Relaxed structures from a DFT study of (CH3)3CN adsorbed on Mo/Si-terminated tetragonal MoSi2(110)

They can include metastable forms and reference structures, such as a clean host or a free molecule. Learned potentials proposed many of the starting structures, and made any amorphous part.

A slab (C4H9Mo28NSi56), relaxed in rev-vdW-DF2 with the first 42 atoms held:
98
Lattice="12.0174 0 0 -6.0044 10.4182 0 0 0 25" pbc="T T F"
Si 10.746 0.245 6
Mo 8.155 0.744 6
Si 5.564 1.243 6
Si 3.021 1.733 6
Mo 0.43 2.232 6
Si 9.857 2.732 6
Si 7.314 3.222 6
Mo 4.723 3.721 6
Si 2.132 4.22 6
Si -0.411 4.71 6
Mo -3.002 5.209 6
Si 6.424 5.708 6
Si 3.881 6.198 6
Mo 1.29 6.697 6
Si -1.301 7.197 6
Si -3.844 7.686 6
Mo 5.583 8.186 6
Si 2.992 8.685 6
Si 0.449 9.175 6
Mo -2.142 9.674 6
Si -4.733 10.173 6
Mo 0 0 8.274
Si 9.426 0.499 8.274
Si 6.884 0.989 8.274
Mo 4.293 1.488 8.274
Si 1.702 1.988 8.274
Si -0.841 2.477 8.274
Mo 8.585 2.977 8.274
Si 5.994 3.476 8.274
Si 3.451 3.966 8.274
Mo 0.86 4.465 8.274
Si -1.731 4.964 8.274
Si 7.744 5.454 8.274
Mo 5.153 5.953 8.274
Si 2.562 6.452 8.274
Si 0.019 6.942 8.274
Mo -2.572 7.441 8.274
Si 6.854 7.941 8.274
Si 4.312 8.431 8.274
Mo 1.721 8.93 8.274
Si -0.871 9.429 8.274
Si -3.413 9.919 8.274
Mo 8.157 0.758 10.5
Mo 0.43 2.224 10.505
Mo 4.72 3.719 10.521
Mo 9.016 5.204 10.528
Si 3.899 6.195 10.529
Si -1.318 7.201 10.532
Mo 5.582 8.19 10.528
Mo -2.139 9.674 10.521
Si 10.746 0.249 10.562
Si 5.567 1.246 10.561
Si 3.021 1.73 10.561
Si 9.857 2.729 10.561
Si 7.312 3.223 10.571
Si 2.13 4.206 10.576
Si -0.411 4.697 10.574
Si 6.427 5.708 10.579
Mo 1.289 6.697 10.57
Si -3.847 7.686 10.579
Si 2.993 8.7 10.577
Si 0.454 9.19 10.575
Si -4.731 10.172 10.572
Mo 0 0.017 12.716
Mo 4.296 1.485 12.712
Mo 8.585 2.957 12.716
Mo 0.858 4.436 12.732
Mo 5.14 5.954 12.718
Mo -2.564 7.434 12.722
Mo 1.723 8.939 12.736
Si 9.398 0.483 12.798
Si 6.907 0.974 12.794
Si 1.686 1.991 12.794
Si -0.822 2.482 12.792
Si 5.958 3.482 12.837
Si 3.475 3.947 12.847
Si -1.759 4.95 12.845
Si 2.648 6.435 12.774
Si -0.072 6.957 12.786
Si -0.899 9.434 12.836
Si -3.376 9.908 12.843
Si 7.778 5.442 12.852
Si 6.812 7.944 12.854
Si 4.338 8.44 12.85
N 1.319 6.843 13.994
H 1.171 4.605 15.448
C 1.313 6.783 15.495
H -0.407 5.442 15.631
H 3.345 5.988 15.634
H 3.25 7.769 15.692
H -0.526 7.948 15.679
H 0.969 8.924 15.717
C 0.654 5.465 15.92
C 2.754 6.839 16.009
C 0.515 7.971 16.039
H 0.718 5.327 17.01
H 2.76 6.802 17.108
H 0.503 7.949 17.139

A slab (C4H9Mo28NSi56), relaxed in rev-vdW-DF2 with the first 42 atoms held:
98
Lattice="12.0174 0 0 -6.0044 10.4182 0 0 0 25" pbc="T T F"
Si 10.746 0.245 6
Mo 8.155 0.744 6
Si 5.564 1.243 6
Si 3.021 1.733 6
Mo 0.43 2.232 6
Si 9.857 2.732 6
Si 7.314 3.222 6
Mo 4.723 3.721 6
Si 2.132 4.22 6
Si -0.411 4.71 6
Mo -3.002 5.209 6
Si 6.424 5.708 6
Si 3.881 6.198 6
Mo 1.29 6.697 6
Si -1.301 7.197 6
Si -3.844 7.686 6
Mo 5.583 8.186 6
Si 2.992 8.685 6
Si 0.449 9.175 6
Mo -2.142 9.674 6
Si -4.733 10.173 6
Mo 0 0 8.274
Si 9.426 0.499 8.274
Si 6.884 0.989 8.274
Mo 4.293 1.488 8.274
Si 1.702 1.988 8.274
Si -0.841 2.477 8.274
Mo 8.585 2.977 8.274
Si 5.994 3.476 8.274
Si 3.451 3.966 8.274
Mo 0.86 4.465 8.274
Si -1.731 4.964 8.274
Si 7.744 5.454 8.274
Mo 5.153 5.953 8.274
Si 2.562 6.452 8.274
Si 0.019 6.942 8.274
Mo -2.572 7.441 8.274
Si 6.854 7.941 8.274
Si 4.312 8.431 8.274
Mo 1.721 8.93 8.274
Si -0.871 9.429 8.274
Si -3.413 9.919 8.274
Mo 8.152 0.73 10.5
Mo 0.428 2.232 10.521
Mo 4.724 3.716 10.528
Si -0.394 4.706 10.533
Si 6.408 5.711 10.53
Mo 1.289 6.702 10.528
Mo 5.586 8.187 10.521
Mo -2.142 9.682 10.505
Si 10.743 0.242 10.561
Si 5.564 1.24 10.562
Si 3.019 1.735 10.572
Si 9.852 2.716 10.575
Si 7.313 3.205 10.576
Si 2.136 4.221 10.58
Mo -3.001 5.209 10.571
Si 3.879 6.198 10.579
Si -1.3 7.209 10.574
Si -3.841 7.7 10.576
Si 2.994 8.683 10.571
Si 0.449 9.177 10.561
Si -4.733 10.177 10.561
Mo 12.014 0.003 12.712
Mo 4.293 1.472 12.715
Mo 8.583 2.965 12.736
Mo 0.852 4.473 12.722
Mo 5.167 5.953 12.719
Mo -2.569 7.475 12.732
Mo 1.721 8.949 12.716
Si 9.402 0.513 12.794
Si 6.912 1.005 12.798
Si 1.665 1.999 12.843
Si -0.813 2.473 12.836
Si 5.968 3.467 12.849
Si -1.641 4.95 12.787
Si 7.66 5.471 12.777
Si 0.047 6.958 12.845
Si 6.83 7.959 12.846
Si 4.348 8.424 12.836
Si -0.889 9.426 12.792
Si -3.398 9.918 12.793
Si 3.494 3.963 12.855
Si 2.528 6.464 12.851
N 8.982 5.037 13.995
H -3.012 7.288 15.431
C 8.99 5.106 15.495
H 6.916 5.784 15.636
H -1.386 6.545 15.614
H 9.46 2.991 15.735
H 7.115 4.011 15.704
H -1.123 4.052 15.678
C -2.444 6.464 15.907
C -2.159 3.972 16.044
C 7.557 4.971 16.015
H -2.51 6.609 16.997
H -2.141 4.007 17.144
H 7.552 5.014 17.114

A slab (C4H9Mo28NSi56), relaxed in rev-vdW-DF2 with the first 42 atoms held:
98
Lattice="12.0174 0 0 -6.0044 10.4182 0 0 0 25" pbc="T T F"
Si 10.746 0.245 6
Mo 8.155 0.744 6
Si 5.564 1.243 6
Si 3.021 1.733 6
Mo 0.43 2.232 6
Si 9.857 2.732 6
Si 7.314 3.222 6
Mo 4.723 3.721 6
Si 2.132 4.22 6
Si -0.411 4.71 6
Mo -3.002 5.209 6
Si 6.424 5.708 6
Si 3.881 6.198 6
Mo 1.29 6.697 6
Si -1.301 7.197 6
Si -3.844 7.686 6
Mo 5.583 8.186 6
Si 2.992 8.685 6
Si 0.449 9.175 6
Mo -2.142 9.674 6
Si -4.733 10.173 6
Mo 0 0 8.274
Si 9.426 0.499 8.274
Si 6.884 0.989 8.274
Mo 4.293 1.488 8.274
Si 1.702 1.988 8.274
Si -0.841 2.477 8.274
Mo 8.585 2.977 8.274
Si 5.994 3.476 8.274
Si 3.451 3.966 8.274
Mo 0.86 4.465 8.274
Si -1.731 4.964 8.274
Si 7.744 5.454 8.274
Mo 5.153 5.953 8.274
Si 2.562 6.452 8.274
Si 0.019 6.942 8.274
Mo -2.572 7.441 8.274
Si 6.854 7.941 8.274
Si 4.312 8.431 8.274
Mo 1.721 8.93 8.274
Si -0.871 9.429 8.274
Si -3.413 9.919 8.274
Mo 8.158 0.745 10.521
Mo 0.433 2.247 10.5
Mo 4.723 3.712 10.505
Mo 9.012 5.208 10.521
Mo 1.291 6.693 10.528
Si -3.826 7.684 10.53
Si 2.975 8.689 10.533
Mo -2.143 9.678 10.528
Si 10.751 0.26 10.575
Si 5.566 1.242 10.572
Si 3.021 1.737 10.562
Si 9.859 2.734 10.561
Si 7.314 3.218 10.561
Si 2.132 4.218 10.561
Si -0.413 4.712 10.571
Si 6.422 5.695 10.576
Si 3.881 6.186 10.574
Si -1.298 7.196 10.579
Mo 5.582 8.186 10.57
Si 0.445 9.174 10.58
Si -4.732 10.189 10.576
Mo 0.002 0.011 12.736
Mo 4.292 1.505 12.716
Mo 8.589 2.973 12.712
Mo 0.86 4.445 12.716
Mo 5.15 5.921 12.732
Mo -2.586 7.442 12.719
Mo 1.729 8.922 12.722
Si 9.398 0.504 12.836
Si 6.92 0.977 12.843
Si 1.673 1.972 12.798
Si -0.817 2.463 12.794
Si 5.979 3.478 12.794
Si 3.47 3.969 12.792
Si -1.767 4.97 12.836
Si 7.768 5.435 12.847
Si 2.533 6.437 12.845
Si 6.939 7.923 12.775
Si 4.221 8.445 12.787
Si -3.387 9.928 12.849
Si 0.053 6.931 12.851
Si -0.913 9.432 12.854
N 5.615 8.35 13.995
H 5.508 6.108 15.44
C 5.61 8.287 15.495
H 3.914 6.915 15.628
H 7.656 7.53 15.635
H 11.229 0.003 15.725
H -4.49 9.309 15.694
H 3.749 9.418 15.68
C 4.975 6.956 15.916
C 7.048 8.37 16.01
C 4.788 9.458 16.041
H 5.042 6.815 17.006
H 7.054 8.333 17.11
H 4.774 9.431 17.141
